Relaxed point defects in HfSn3O8 (P2/c)

Each is one defect in a periodic cell, named by the atoms that it adds and removes. Nearby atoms may have rearranged, and its site needn't be the most stable one. Unless it was free, the lattice is the bulk crystal's, which may come from another functional.

One O vacancy (Hf8O63Sn24, charge +2), loosely relaxed in r2SCAN:
95
Lattice="-9.5598 -5.7403 -0.0621 9.5598 -5.7403 0.0621 0.0316 -5.7403 10.4752" pbc="T T T"
O -1.263 -9.252 0.344
O -1.064 -6.374 0.432
O 3.703 -6.408 0.448
O -5.871 -6.271 0.407
O -1.347 -3.477 0.369
O 3.515 -3.477 0.444
O 8.495 -6.361 0.461
Hf 0.024 -10.522 1.305
Sn -7.142 -7.658 1.298
Sn -2.333 -7.73 1.27
Sn 7.142 -7.63 1.313
Sn 4.797 -4.782 1.341
Hf -0.041 -4.701 1.324
Sn 2.324 -7.484 1.418
Sn -4.571 -4.976 1.383
O 1.484 -9.271 2.094
O -8.454 -6.36 2.138
O -3.453 -9.26 2.172
O 5.891 -6.341 2.24
O -3.511 -3.485 2.169
O 1.312 -3.483 2.241
O -3.584 -6.465 2.26
O 1.027 -6.291 2.254
O -1.042 -10.85 3.021
O -6.029 -8.016 3.003
O -1.241 -8.041 2.997
O 3.541 -8.007 2.988
O 8.239 -7.982 3.041
O -5.822 -5.155 2.981
O 3.66 -5.159 3.036
O -1.114 -5.104 3.041
Hf 0.008 -12.47 3.918
Sn -2.373 -9.591 3.901
Sn 2.445 -9.571 3.93
Sn -2.405 -3.799 3.912
Sn -4.766 -6.745 3.954
Hf -0.038 -6.712 3.966
Sn 4.791 -6.689 3.955
Sn 2.406 -3.838 3.968
O -3.669 -10.877 4.792
O 1.111 -10.843 4.8
O -8.221 -7.968 4.765
O -3.476 -8.031 4.805
O 1.345 -7.976 4.793
O -3.674 -5.134 4.792
O 1.071 -5.111 4.828
O 6.063 -7.985 4.863
O -1.059 -12.096 5.648
O -6.057 -9.218 5.629
O -1.287 -9.232 5.634
O 3.695 -12.067 5.69
O 3.519 -9.212 5.657
O 8.249 -9.207 5.687
O -1.106 -6.365 5.667
O 3.689 -6.338 5.674
Sn -2.388 -13.366 6.521
Sn 2.414 -13.359 6.55
Sn -4.764 -10.523 6.505
Hf 0.035 -10.499 6.534
Sn -2.405 -7.674 6.52
Hf -0.042 -4.769 6.522
Sn 4.802 -10.497 6.574
Sn 2.414 -7.655 6.561
O -8.31 -9.173 7.325
O -3.668 -12.065 7.432
O -3.492 -9.23 7.419
O -3.671 -6.346 7.4
O 1.115 -6.339 7.434
O 1.118 -12.09 7.457
O 1.326 -9.214 7.474
O 6.079 -9.203 7.476
O 3.5 -13.773 8.309
O -1.292 -13.704 8.257
O -1.04 -10.855 8.289
O 3.697 -10.868 8.295
O 8.51 -10.853 8.345
O -5.851 -10.84 8.27
O -1.315 -7.978 8.254
O 3.513 -7.984 8.299
Sn -7.264 -9.593 8.957
Sn -4.761 -12.45 9.136
Sn -2.387 -9.564 9.118
Hf 0.027 -6.744 9.145
Hf 0.027 -12.439 9.171
Sn 4.798 -12.429 9.166
Sn 2.425 -9.557 9.206
Sn 7.175 -9.565 9.182
O -8.401 -10.864 9.983
O -3.664 -10.866 10.044
O 1.463 -13.762 10.113
O -3.468 -13.732 10.052
O 1.128 -10.866 10.103
O 5.906 -10.887 10.09
O -3.561 -8.042 10.051
O 1.352 -7.977 10.105

One O vacancy (Hf8O63Sn24, charge +1, atomic moments summing to 0.7 μB), loosely relaxed in r2SCAN:
95
Lattice="-9.5598 -5.7403 -0.0621 9.5598 -5.7403 0.0621 0.0316 -5.7403 10.4752" pbc="T T T"
O -1.29 -9.231 0.374
O -1.063 -6.37 0.423
O -5.896 -6.342 0.366
O -1.33 -3.483 0.367
O 3.5 -3.5 0.445
O 3.712 -6.403 0.455
O 8.48 -6.363 0.468
Hf 0.009 -10.51 1.302
Sn -7.15 -7.666 1.29
Sn -2.391 -7.662 1.269
Sn 7.147 -7.647 1.326
Sn -4.757 -4.805 1.281
Sn 4.796 -4.781 1.344
Hf -0.027 -4.719 1.314
Sn 2.351 -7.535 1.408
O 1.425 -9.258 2.143
O -8.466 -6.365 2.137
O -3.48 -9.224 2.172
O -3.675 -6.353 2.167
O 1.054 -6.31 2.244
O 5.899 -6.332 2.241
O -3.495 -3.474 2.175
O 1.312 -3.49 2.244
O -1.051 -10.842 3.03
O -6.04 -8.01 3.001
O -1.281 -7.992 2.994
O 3.535 -8.006 3.017
O 3.67 -5.153 3.045
O -1.096 -5.106 3.037
O 3.689 -10.89 3.061
O 8.257 -7.98 3.051
Hf 0.016 -12.468 3.923
Sn -2.381 -9.567 3.889
Sn 2.428 -9.571 3.95
Sn -4.764 -6.704 3.901
Sn -2.401 -3.808 3.896
Hf -0.026 -6.704 3.96
Sn 4.801 -6.691 3.953
Sn 2.414 -3.83 3.97
O -3.665 -10.868 4.783
O 1.102 -10.848 4.813
O -8.224 -7.978 4.79
O -3.476 -7.998 4.785
O 1.339 -7.976 4.811
O -3.669 -5.128 4.79
O 1.084 -5.108 4.834
O 6.072 -7.988 4.86
O -6.045 -9.228 5.626
O -1.288 -9.23 5.624
O -1.06 -12.104 5.651
O 3.707 -12.087 5.684
O 3.518 -9.22 5.669
O 8.262 -9.226 5.683
O -1.084 -6.357 5.673
O 3.696 -6.349 5.669
Sn -2.38 -13.39 6.516
Sn -4.755 -10.534 6.502
Hf 0.026 -10.506 6.538
Sn -2.397 -7.666 6.511
Sn 2.432 -13.386 6.575
Sn 4.803 -10.514 6.572
Sn 2.42 -7.659 6.57
Hf 0.001 -4.753 6.55
O -3.657 -12.086 7.413
O -8.241 -9.215 7.403
O -3.481 -9.233 7.404
O 1.108 -6.361 7.438
O -3.657 -6.345 7.405
O 1.12 -12.103 7.452
O 1.328 -9.23 7.469
O 6.086 -9.221 7.476
O -1.279 -13.72 8.249
O -5.845 -10.876 8.238
O 3.534 -13.759 8.317
O -1.039 -10.864 8.285
O 3.705 -10.875 8.297
O 8.508 -10.856 8.345
O -1.311 -7.983 8.251
O 3.52 -8.002 8.293
Sn -4.753 -12.456 9.128
Sn -7.158 -9.591 9.079
Sn -2.387 -9.576 9.119
Hf 0.034 -12.454 9.17
Sn 4.816 -12.426 9.179
Sn 2.428 -9.566 9.2
Sn 7.185 -9.564 9.193
Hf 0.026 -6.741 9.156
O -3.471 -13.746 10.036
O -8.43 -10.863 9.992
O -3.647 -10.892 10.02
O -3.534 -8.037 10.047
O 1.433 -13.743 10.122
O 1.129 -10.87 10.089
O 5.913 -10.884 10.096
O 1.338 -7.996 10.098

One Hf vacancy (Hf7O64Sn24, charge -4), loosely relaxed in r2SCAN:
95
Lattice="-9.5598 -5.7403 -0.0621 9.5598 -5.7403 0.0621 0.0316 -5.7403 10.4752" pbc="T T T"
O -1.175 -8.813 0.064
O -5.832 -6.367 0.372
O 3.682 -6.366 0.446
O 8.319 -6.415 0.409
O -1.354 -3.495 0.387
O 3.49 -3.515 0.438
O 3.465 -9.257 0.503
O -1.142 -6.238 0.464
Sn -2.38 -7.676 1.234
Sn -7.132 -7.644 1.263
Sn 7.14 -7.645 1.349
Sn -4.771 -4.802 1.278
Sn 4.78 -4.802 1.333
Hf 0.004 -4.687 1.306
Sn 2.389 -7.675 1.377
O -3.456 -9.257 2.109
O 1.151 -6.238 2.147
O -8.308 -6.414 2.204
O -3.673 -6.366 2.165
O 5.84 -6.366 2.24
O -3.482 -3.515 2.173
O 1.361 -3.494 2.224
O 1.183 -8.814 2.544
O -5.978 -8.031 2.985
O 8.289 -8.04 3.035
O -1.394 -7.924 3.023
O -1.027 -5.146 3.03
O 3.713 -10.85 3.085
O 3.578 -7.988 3.084
O 3.7 -5.106 3.077
O -1.203 -10.926 3.153
Hf 0.014 -12.307 3.74
Hf 0.132 -6.864 3.796
Sn -2.371 -9.563 3.878
Sn -4.759 -6.706 3.9
Sn -2.344 -3.862 3.869
Sn 2.39 -9.546 3.97
Sn 4.79 -6.674 3.983
Sn 2.398 -3.792 3.964
O -3.691 -10.853 4.8
O -8.244 -7.974 4.778
O -3.488 -8.016 4.81
O 6.094 -8.006 4.811
O 1.133 -5.159 4.777
O -3.657 -5.147 4.786
O 1.128 -10.857 4.875
O 1.353 -7.971 4.969
O -6.053 -9.222 5.624
O -1.025 -6.424 5.557
O -1.034 -12.146 5.659
O 3.698 -12.113 5.691
O -1.285 -9.274 5.652
O 8.246 -9.314 5.677
O 3.533 -9.234 5.693
O 3.705 -6.366 5.714
Sn -2.376 -13.414 6.444
Sn -4.76 -10.51 6.512
Sn -2.317 -7.663 6.507
Hf 0.044 -4.859 6.503
Sn 2.357 -13.403 6.58
Hf -0.004 -10.599 6.583
Sn 4.8 -10.547 6.574
Sn 2.416 -7.674 6.642
O -3.666 -12.107 7.372
O -8.234 -9.274 7.374
O -3.467 -9.222 7.4
O -3.659 -6.373 7.394
O 1.074 -6.406 7.428
O 1.065 -12.164 7.53
O 1.354 -9.314 7.471
O 6.066 -9.234 7.454
O -1.314 -13.711 8.118
O -5.828 -10.853 8.225
O -1.276 -7.974 8.247
O 3.528 -13.756 8.277
O -1.094 -10.899 8.309
O 3.698 -10.887 8.301
O 8.472 -10.857 8.275
O 3.506 -8.006 8.338
Sn -4.751 -12.415 9.104
Sn -7.148 -9.562 9.147
Sn -2.359 -9.532 9.122
Sn 4.799 -12.446 9.186
Sn 2.383 -9.603 9.218
Sn 7.208 -9.547 9.178
Hf -0.092 -12.604 9.29
Hf 0.027 -6.566 9.347
O -8.316 -10.925 9.872
O -3.538 -13.728 10.003
O -3.659 -10.847 10.01
O -3.542 -8.031 10.039
O 1.434 -13.664 10.064
O 1.067 -10.887 10.057
O 5.888 -10.85 10.064
O 1.31 -8.041 10.114

One Hf vacancy (Hf7O64Sn24, charge -3, atomic moments summing to 0.8 μB), loosely relaxed in r2SCAN:
95
Lattice="-9.5598 -5.7403 -0.0621 9.5598 -5.7403 0.0621 0.0316 -5.7403 10.4752" pbc="T T T"
O -1.171 -8.824 0.067
O -5.841 -6.366 0.367
O 3.685 -6.37 0.447
O 8.319 -6.418 0.423
O -1.347 -3.489 0.384
O 3.493 -3.522 0.434
O 3.456 -9.263 0.504
O -1.141 -6.241 0.458
Sn -2.382 -7.674 1.233
Sn -7.119 -7.661 1.254
Sn -4.775 -4.808 1.279
Sn 4.785 -4.807 1.331
Hf 0.004 -4.693 1.306
Sn 2.391 -7.672 1.377
Sn 7.127 -7.661 1.358
O -3.447 -9.263 2.109
O -8.31 -6.417 2.189
O -3.676 -6.37 2.164
O 5.848 -6.366 2.245
O 1.151 -6.244 2.156
O -3.485 -3.521 2.177
O 1.356 -3.489 2.228
O 1.179 -8.829 2.542
O -5.986 -8.03 2.986
O 8.292 -8.038 3.039
O -1.39 -7.929 3.023
O -1.029 -5.147 3.032
O 3.705 -10.852 3.081
O 3.571 -7.988 3.082
O 3.703 -5.109 3.074
O -1.202 -10.94 3.173
Hf 0.052 -12.355 3.755
Hf 0.125 -6.853 3.809
Sn -2.392 -9.539 3.883
Sn -4.767 -6.699 3.898
Sn -2.347 -3.864 3.873
Sn 2.399 -9.546 3.973
Sn 4.789 -6.676 3.981
Sn 2.403 -3.802 3.964
O -3.684 -10.85 4.796
O -8.244 -7.978 4.78
O -3.497 -8.005 4.814
O 6.092 -8.005 4.81
O 1.129 -5.155 4.787
O -3.658 -5.147 4.788
O 1.124 -10.86 4.862
O 1.354 -7.969 4.969
O -1.044 -12.135 5.631
O -1.29 -9.27 5.64
O -6.053 -9.218 5.623
O -1.018 -6.421 5.577
O 3.694 -12.105 5.689
O 8.248 -9.304 5.679
O 3.533 -9.228 5.693
O 3.706 -6.358 5.711
Sn -2.384 -13.406 6.443
Sn -4.76 -10.506 6.511
Sn -2.326 -7.659 6.508
Hf 0.038 -4.84 6.509
Sn 2.366 -13.399 6.58
Hf 0.002 -10.583 6.579
Sn 4.8 -10.543 6.574
Sn 2.424 -7.666 6.642
O -3.668 -12.098 7.373
O -8.228 -9.27 7.384
O -3.467 -9.219 7.401
O -3.654 -6.365 7.397
O 1.058 -12.162 7.511
O 1.352 -9.304 7.467
O 6.067 -9.228 7.454
O 1.084 -6.395 7.454
O -1.314 -13.708 8.115
O -5.835 -10.85 8.227
O -1.276 -7.978 8.247
O 3.537 -13.745 8.274
O -1.09 -10.896 8.3
O 3.698 -10.888 8.298
O 8.477 -10.86 8.288
O 3.505 -8.005 8.339
Sn -4.752 -12.416 9.104
Sn -7.127 -9.54 9.142
Sn -2.363 -9.543 9.123
Sn 4.807 -12.439 9.188
Sn 2.386 -9.606 9.213
Sn 7.202 -9.544 9.176
Hf -0.088 -12.596 9.279
Hf -0.01 -6.612 9.333
O -8.313 -10.944 9.851
O -3.535 -13.727 10.005
O -3.663 -10.85 10.012
O -3.534 -8.029 10.039
O 1.431 -13.67 10.066
O 1.07 -10.889 10.056
O 5.896 -10.852 10.068
O 1.307 -8.04 10.111

One Sn vacancy (Hf8O64Sn23, charge -4), loosely relaxed in r2SCAN:
95
Lattice="-9.5598 -5.7403 -0.0621 9.5598 -5.7403 0.0621 0.0316 -5.7403 10.4752" pbc="T T T"
O -1.35 -9.229 0.4
O 3.599 -9.248 0.367
O -5.867 -6.364 0.391
O -1.119 -6.362 0.415
O 3.688 -6.234 0.353
O -1.293 -3.496 0.391
O 8.481 -6.377 0.483
O 3.516 -3.445 0.452
Hf 0.052 -10.421 1.303
Sn -2.433 -7.656 1.266
Sn 7.179 -7.67 1.342
Sn -7.15 -7.648 1.279
Sn 4.756 -4.856 1.308
Sn -4.808 -4.726 1.278
Hf 0.047 -4.844 1.363
O -8.478 -6.378 2.12
O -3.537 -9.241 2.152
O -3.698 -6.344 2.162
O -3.445 -3.505 2.175
O 1.322 -3.476 2.227
O 5.923 -6.351 2.252
O 1.008 -6.271 2.283
O 1.168 -9.307 2.361
O -1.111 -10.874 3.017
O -6.063 -7.985 3.005
O -1.37 -7.977 3.008
O 3.674 -10.897 3.057
O 8.273 -7.971 3.094
O -1.126 -5.106 3.073
O 3.73 -5.094 3.095
O 3.649 -8.09 3.15
Hf 0.034 -12.407 3.911
Sn -2.425 -9.581 3.867
Sn 2.432 -9.463 3.876
Hf 0.05 -6.753 3.864
Sn -4.783 -6.68 3.883
Sn 4.759 -6.721 3.941
Sn -2.389 -3.803 3.915
Sn 2.411 -3.835 3.947
O -3.669 -10.89 4.805
O 1.118 -10.836 4.821
O -8.229 -7.976 4.769
O -3.507 -7.996 4.785
O -3.678 -5.125 4.796
O 1.104 -5.115 4.826
O 1.311 -7.981 4.915
O 6.105 -7.979 4.878
O -1.055 -12.101 5.645
O -1.311 -9.25 5.6
O -6.024 -9.224 5.588
O 3.703 -12.119 5.682
O 3.492 -9.261 5.718
O 8.28 -9.241 5.712
O -1.08 -6.367 5.659
O 3.695 -6.354 5.709
Sn -2.371 -13.384 6.514
Sn -4.774 -10.529 6.518
Hf 0.043 -10.49 6.534
Sn -2.386 -7.661 6.503
Hf 0.039 -4.794 6.544
Sn 2.414 -13.425 6.582
Sn 4.793 -10.544 6.579
Sn 2.437 -7.684 6.601
O -8.162 -9.313 7.338
O -3.668 -12.093 7.408
O 1.1 -12.113 7.414
O -3.47 -9.236 7.404
O -3.671 -6.366 7.419
O 1.104 -6.401 7.449
O 1.34 -9.25 7.505
O 6.09 -9.235 7.455
O -1.31 -13.703 8.232
O -5.864 -10.862 8.234
O -1.079 -10.834 8.219
O -1.276 -7.977 8.227
O 3.544 -13.734 8.26
O 3.7 -10.86 8.269
O 8.523 -10.845 8.342
O 3.537 -7.995 8.323
Sn -4.76 -12.397 9.143
Sn -2.352 -9.564 9.141
Hf 0.062 -12.47 9.2
Sn 4.777 -12.445 9.241
Sn 2.454 -9.59 9.233
Sn -7.11 -9.496 9.227
Sn 7.2 -9.545 9.182
Hf 0.033 -6.713 9.197
O 1.152 -13.853 9.868
O -3.479 -13.717 10.008
O -8.428 -10.894 10.003
O -3.613 -10.888 10.037
O 1.079 -10.824 10.038
O -3.422 -7.985 10.012
O 5.972 -10.851 10.062
O 1.356 -7.985 10.08

One Sn vacancy (Hf8O64Sn23, charge -3, atomic moments summing to 0.8 μB), loosely relaxed in r2SCAN:
95
Lattice="-9.5598 -5.7403 -0.0621 9.5598 -5.7403 0.0621 0.0316 -5.7403 10.4752" pbc="T T T"
O -1.357 -9.238 0.399
O 3.624 -9.246 0.35
O -5.866 -6.369 0.393
O -1.118 -6.36 0.412
O 3.682 -6.283 0.381
O -1.302 -3.498 0.394
O 3.503 -3.481 0.448
O 8.481 -6.369 0.484
Hf 0.055 -10.422 1.297
Sn -7.153 -7.654 1.281
Sn -2.425 -7.653 1.265
Sn 7.184 -7.67 1.34
Sn 4.771 -4.833 1.324
Sn -4.794 -4.749 1.282
Hf 0.048 -4.842 1.36
O -8.475 -6.375 2.121
O -3.528 -9.233 2.163
O 5.905 -6.356 2.238
O -3.693 -6.345 2.169
O -3.473 -3.488 2.187
O 1.322 -3.474 2.231
O 1.207 -9.299 2.341
O 1.015 -6.268 2.279
O -1.1 -10.865 3.013
O -6.056 -7.988 3.003
O -1.355 -7.977 3.002
O 3.681 -10.887 3.061
O 3.657 -8.089 3.117
O 8.262 -7.968 3.092
O -1.127 -5.101 3.067
O 3.724 -5.106 3.091
Hf 0.031 -12.417 3.908
Sn -2.406 -9.571 3.873
Sn 2.419 -9.494 3.895
Sn -4.778 -6.684 3.892
Hf 0.051 -6.742 3.86
Sn -2.392 -3.806 3.915
Sn 4.779 -6.699 3.953
Sn 2.41 -3.832 3.951
O -3.662 -10.879 4.805
O 1.112 -10.84 4.821
O -8.229 -7.973 4.767
O -3.497 -7.994 4.788
O -3.682 -5.122 4.8
O 1.103 -5.11 4.827
O 1.341 -7.968 4.885
O 6.093 -7.979 4.876
O -1.061 -12.103 5.641
O -6.021 -9.219 5.588
O -1.299 -9.244 5.605
O 3.7 -12.113 5.686
O 3.497 -9.253 5.705
O 8.271 -9.237 5.71
O -1.075 -6.364 5.657
O 3.698 -6.348 5.7
Sn -2.376 -13.384 6.517
Sn -4.771 -10.519 6.522
Hf 0.032 -10.503 6.54
Sn -2.377 -7.659 6.503
Hf 0.032 -4.788 6.542
Sn 2.411 -13.423 6.58
Sn 4.789 -10.542 6.584
Sn 2.432 -7.673 6.594
O -8.165 -9.308 7.338
O -3.672 -12.089 7.408
O 1.099 -12.115 7.418
O -3.469 -9.229 7.408
O -3.666 -6.362 7.415
O 1.101 -6.397 7.447
O 1.337 -9.245 7.485
O 6.08 -9.233 7.461
O -1.315 -13.705 8.235
O -5.865 -10.858 8.239
O -1.079 -10.837 8.227
O -1.28 -7.976 8.235
O 3.539 -13.733 8.266
O 3.7 -10.869 8.298
O 8.516 -10.844 8.345
O 3.531 -7.994 8.315
Sn -4.762 -12.403 9.139
Sn -2.353 -9.566 9.142
Hf 0.062 -12.48 9.202
Sn 4.797 -12.46 9.218
Sn 2.433 -9.574 9.215
Sn -7.125 -9.5 9.212
Sn 7.19 -9.548 9.184
Hf 0.03 -6.711 9.192
O 1.152 -13.862 9.888
O -3.488 -13.725 10.016
O -8.422 -10.898 10.004
O -3.623 -10.886 10.037
O 1.094 -10.834 10.038
O -3.431 -7.987 10.02
O 5.944 -10.861 10.07
O 1.353 -7.984 10.083

One interstitial O atom (Hf8O65Sn24, charge -2), loosely relaxed in r2SCAN:
97
Lattice="-9.5598 -5.7403 -0.0621 9.5598 -5.7403 0.0621 0.0316 -5.7403 10.4752" pbc="T T T"
O -1.311 -9.255 0.346
O 3.504 -9.249 0.421
O -5.868 -6.382 0.375
O -1.031 -6.445 0.362
O 3.725 -6.367 0.442
O -1.302 -3.533 0.36
O 3.473 -3.526 0.414
O 8.469 -6.383 0.486
Sn -7.178 -7.671 1.226
Hf 0.027 -4.854 1.228
Hf 0.011 -10.486 1.301
Sn -2.385 -7.659 1.256
Sn 7.163 -7.706 1.322
Sn -4.785 -4.809 1.256
Sn 4.809 -4.782 1.302
Sn 2.46 -7.672 1.379
O -8.489 -6.383 2.116
O 1.347 -9.271 2.247
O -3.481 -9.237 2.173
O -3.677 -6.37 2.169
O 1.118 -6.376 2.225
O 5.905 -6.361 2.213
O -3.481 -3.517 2.169
O 1.307 -3.524 2.174
O -6.075 -7.974 2.913
O -1.076 -10.858 3.023
O -1.261 -8.003 2.971
O -1.091 -5.134 2.981
O 3.702 -5.143 3.007
O 3.697 -10.875 3.062
O 3.543 -7.997 3.089
O 8.251 -7.99 3.07
Hf 0.008 -12.459 3.914
Sn -2.387 -9.56 3.899
Sn -4.784 -6.735 3.885
Sn -2.363 -3.848 3.907
Sn 2.433 -3.824 3.903
Sn 2.43 -9.567 3.972
Hf -0.002 -6.682 3.957
Sn 4.816 -6.654 3.951
O -3.362 -7.906 4.735
O -3.668 -10.862 4.808
O 1.094 -10.858 4.792
O -8.242 -8.007 4.766
O 1.335 -7.972 4.843
O 6.062 -8 4.823
O -3.676 -5.133 4.776
O 1.064 -5.062 4.755
O -5.729 -8.996 5.276
O -1.073 -12.103 5.632
O -1.267 -9.224 5.611
O 3.643 -6.304 5.636
O 3.675 -12.071 5.652
O 3.515 -9.214 5.687
O 8.281 -9.204 5.714
O -1.023 -6.309 5.685
Sn 2.443 -13.472 6.534
Sn -2.448 -13.361 6.48
Hf 0.033 -10.512 6.545
Sn -4.933 -10.441 6.52
Sn -2.343 -7.629 6.499
Sn 4.788 -10.548 6.554
Sn 2.417 -7.638 6.577
Hf 0.203 -4.597 6.642
O -7.334 -9.818 6.839
O -3.765 -12.068 7.332
O 1.182 -12.062 7.363
O -3.483 -9.225 7.374
O 1.334 -9.221 7.442
O 6.043 -9.241 7.437
O -3.675 -6.374 7.391
O 1.084 -6.376 7.456
O 0.579 -14.485 8.056
O -1.026 -10.882 8.24
O -1.292 -8.01 8.237
O 3.498 -13.716 8.288
O -1.65 -13.511 8.335
O 3.728 -10.874 8.294
O 8.474 -10.869 8.314
O 3.51 -7.988 8.293
O -5.736 -10.831 8.396
Hf 0.076 -12.668 9.033
Sn -4.718 -12.453 9.127
Sn -2.374 -9.617 9.089
Sn -7.222 -9.537 9.05
Sn 4.813 -12.457 9.186
Sn 2.417 -9.59 9.166
Sn 7.162 -9.557 9.153
Hf -0.011 -6.714 9.155
O -8.452 -10.877 9.996
O 1.127 -10.916 9.99
O -3.464 -8.031 10.007
O 1.321 -8.001 10.045
O -3.568 -13.823 10.1
O -3.563 -10.945 10.069
O 5.929 -10.899 10.066
O 1.39 -13.71 10.219

One interstitial O atom (Hf8O65Sn24, charge -1, atomic moments summing to 0.9 μB), loosely relaxed in r2SCAN:
97
Lattice="-9.5598 -5.7403 -0.0621 9.5598 -5.7403 0.0621 0.0316 -5.7403 10.4752" pbc="T T T"
O -1.293 -9.25 0.343
O 3.555 -9.237 0.442
O -5.873 -6.359 0.351
O -1.025 -6.433 0.377
O 3.718 -6.361 0.434
O -1.29 -3.524 0.364
O 3.479 -3.526 0.426
O 8.497 -6.382 0.474
Sn -7.148 -7.677 1.243
Hf 0.037 -4.825 1.238
Hf 0.024 -10.508 1.285
Sn -2.371 -7.669 1.256
Sn 2.436 -7.658 1.334
Sn 7.174 -7.68 1.316
Sn -4.751 -4.823 1.255
Sn 4.807 -4.78 1.318
O -8.459 -6.382 2.114
O -3.475 -3.508 2.143
O 1.356 -9.26 2.201
O -3.461 -9.243 2.173
O -3.653 -6.367 2.16
O 1.121 -6.376 2.211
O 5.902 -6.359 2.211
O 1.319 -3.516 2.203
O -1.048 -10.856 3.017
O 3.712 -10.879 3.045
O -6.047 -7.997 2.956
O -1.266 -7.983 2.989
O -1.067 -5.123 2.985
O 3.705 -5.131 3.03
O 3.529 -7.994 3.052
O 8.259 -7.979 3.059
Hf 0.03 -12.468 3.911
Sn -2.359 -9.562 3.886
Sn 2.438 -9.56 3.945
Sn -4.753 -6.72 3.871
Sn 4.802 -6.675 3.937
Sn -2.379 -3.841 3.862
Sn 2.422 -3.83 3.937
Hf 0.015 -6.675 3.956
O -3.635 -10.881 4.779
O 1.115 -10.857 4.787
O -8.212 -7.987 4.785
O -3.425 -7.973 4.765
O 1.343 -7.973 4.831
O 6.056 -8.004 4.812
O -3.662 -5.139 4.759
O 1.076 -5.065 4.819
O -5.881 -9.141 5.469
O -1.043 -12.122 5.644
O 3.712 -12.076 5.637
O -1.257 -9.234 5.607
O 3.664 -6.305 5.639
O 3.524 -9.218 5.669
O 8.233 -9.226 5.657
O -1.051 -6.323 5.667
Sn -2.424 -13.386 6.463
Sn -4.773 -10.504 6.492
Hf 0.055 -10.507 6.533
Sn 4.806 -10.539 6.544
Sn -2.346 -7.646 6.499
Sn 2.498 -13.412 6.55
Sn 2.428 -7.635 6.57
Hf 0.047 -4.639 6.631
O -7.712 -9.539 7.18
O -3.726 -12.098 7.328
O 1.21 -12.07 7.4
O 6.073 -9.251 7.436
O -3.441 -9.242 7.382
O 1.35 -9.224 7.442
O -3.663 -6.373 7.38
O 1.089 -6.369 7.437
O 0.038 -14.385 7.869
O -1.005 -10.872 8.238
O -1.263 -8.023 8.224
O 3.572 -13.73 8.293
O -5.755 -10.879 8.279
O 3.742 -10.872 8.284
O 8.414 -10.934 8.327
O 3.526 -7.999 8.286
O -1.766 -13.432 8.418
Hf 0.036 -12.608 9.045
Sn -4.704 -12.474 9.113
Sn -7.06 -9.587 9.141
Sn -2.346 -9.605 9.1
Hf 0.024 -6.735 9.141
Sn 4.837 -12.442 9.185
Sn 2.431 -9.596 9.168
Sn 7.153 -9.567 9.176
O -8.439 -10.854 9.959
O -3.582 -10.933 10.029
O 1.135 -10.917 10.002
O -3.437 -8.019 10.002
O -3.592 -13.837 10.133
O 1.418 -13.746 10.08
O 5.931 -10.902 10.088
O 1.342 -8.008 10.06

One interstitial Hf atom (Hf9O64Sn24, charge +4), loosely relaxed in r2SCAN:
97
Lattice="-9.5598 -5.7403 -0.0621 9.5598 -5.7403 0.0621 0.0316 -5.7403 10.4752" pbc="T T T"
O -1.284 -9.157 0.304
O 3.474 -9.226 0.433
O -5.89 -6.321 0.412
O 3.685 -6.33 0.424
O -1.268 -3.434 0.352
O -1.121 -6.295 0.478
O 8.454 -6.333 0.534
O 3.527 -3.482 0.459
Sn -2.434 -7.656 1.25
Hf 0.002 -10.404 1.251
Sn -7.106 -7.659 1.301
Sn 2.428 -7.652 1.311
Sn 4.787 -4.794 1.338
Sn -4.772 -4.736 1.27
Sn 7.143 -7.65 1.359
Hf 0.015 -4.661 1.36
O -3.511 -9.219 2.149
O -8.423 -6.297 2.071
O -3.651 -6.317 2.133
O 1.119 -6.333 2.142
O 5.886 -6.33 2.25
O -3.462 -3.483 2.173
O 1.286 -9.178 2.254
O 1.301 -3.417 2.312
O 3.719 -10.854 3.047
O -1.082 -10.846 3
O -1.325 -8.032 2.961
O 3.499 -7.995 3.041
O -1.019 -5.137 3.049
O -6.081 -7.972 3.061
O 8.284 -8.001 3.092
O 3.696 -5.106 3.077
Hf 0.044 -12.35 3.732
Hf 0.062 -6.828 3.797
Sn -4.702 -6.678 3.82
Sn -2.449 -9.592 3.865
Sn 2.434 -9.576 3.949
Sn 4.748 -6.688 3.926
Sn -2.354 -3.861 3.865
Sn 2.41 -3.84 3.986
O -3.642 -10.953 4.848
O 1.073 -10.862 4.826
O -3.541 -8.047 4.778
O 6.042 -8.049 4.786
O -3.584 -5.157 4.792
O 1.112 -5.169 4.829
O 1.331 -8.026 4.884
O -8.251 -7.915 4.889
O -1.092 -6.552 5.55
O 3.737 -11.966 5.553
O -1.352 -9.323 5.606
O -6.054 -9.21 5.636
O -1.053 -12.264 5.685
O 8.325 -9.345 5.748
O 3.57 -9.235 5.654
O 3.727 -6.385 5.705
Hf 0.035 -13.812 6.54
Sn -2.742 -13.299 6.467
Sn -4.807 -10.528 6.534
Hf 0.021 -10.409 6.539
Sn -2.447 -7.743 6.496
Hf 0.016 -5.27 6.549
Sn 2.819 -13.277 6.626
Sn 4.854 -10.52 6.55
Sn 2.489 -7.739 6.589
O -8.295 -9.363 7.348
O 1.111 -12.27 7.404
O -3.522 -9.244 7.43
O -3.703 -6.399 7.371
O -3.698 -11.988 7.515
O 1.396 -9.325 7.477
O 6.096 -9.215 7.462
O 1.128 -6.556 7.537
O -1.255 -13.657 8.132
O 3.681 -10.962 8.232
O -5.926 -10.904 8.232
O -1.289 -8.027 8.2
O -1.024 -10.866 8.257
O 8.478 -10.92 8.325
O 3.582 -8.05 8.307
O 3.565 -13.794 8.369
Sn -2.385 -9.58 9.134
Sn -4.807 -12.424 9.198
Sn 4.859 -12.428 9.227
Sn -7.163 -9.611 9.155
Sn 2.493 -9.594 9.218
Sn 7.198 -9.58 9.169
Hf -0.017 -6.838 9.295
Hf 0 -12.351 9.357
O -3.428 -13.712 9.965
O -8.498 -10.885 9.972
O -3.669 -10.858 10.034
O -3.454 -7.999 10.043
O 1.321 -13.746 10.054
O 1.129 -10.848 10.086
O 5.908 -10.847 10.073
O 1.37 -8.038 10.131
